Relaxed crystal structures

Ca3Co(CN)3 (P63/m), relaxed in r2SCAN:
{"group": "P6_3/m", "cell": {"a": 8.342, "c": 5.039}, "sites": [["Ca", "6h", 0.3622, 0.0591, 0.25], ["Co", "2c", "1/3", "2/3", 0.25], ["C", "6h", 0.1417, 0.6952, 0.25], ["N", "6h", 0.0161, 0.7328, 0.25]]}

Ca3Co(CN)3 (R-3c), relaxed in r2SCAN:
{"group": "R-3c", "cell": {"a": 8.405, "c": 15.052}, "sites": [["Ca", "18e", 0.6393, 0, 0.25], ["Co", "6a", 0, 0, 0.25], ["C", "18e", 0.2065, 0, 0.25], ["N", "18e", 0.3546, 0, 0.25]]}

Ba3Co(CN)3 (R-3c), relaxed in r2SCAN:
{"group": "R-3c", "cell": {"a": 9.125, "c": 17.245}, "sites": [["Ba", "18e", 0.6309, 0, 0.25], ["Co", "6a", 0, 0, 0.25], ["C", "18e", 0.192, 0, 0.25], ["N", "18e", 0.3277, 0, 0.25]]}

Ca3Rh(CN)3 (P63/m), relaxed in r2SCAN:
{"group": "P6_3/m", "cell": {"a": 8.543, "c": 5.084}, "sites": [["Ca", "6h", 0.357, 0.0585, 0.25], ["Rh", "2c", "1/3", "2/3", 0.25], ["C", "6h", 0.1313, 0.7001, 0.25], ["N", "6h", 0.0159, 0.7454, 0.25]]}

Mg3Co(CN)3 (P63/m), relaxed in r2SCAN:
{"group": "P6_3/m", "cell": {"a": 7.793, "c": 4.567}, "sites": [["Mg", "6h", 0.3367, 0.0404, 0.25], ["Co", "2c", "1/3", "2/3", 0.25], ["C", "6h", 0.1251, 0.6901, 0.25], ["N", "6h", -0.0012, 0.7431, 0.25]]}
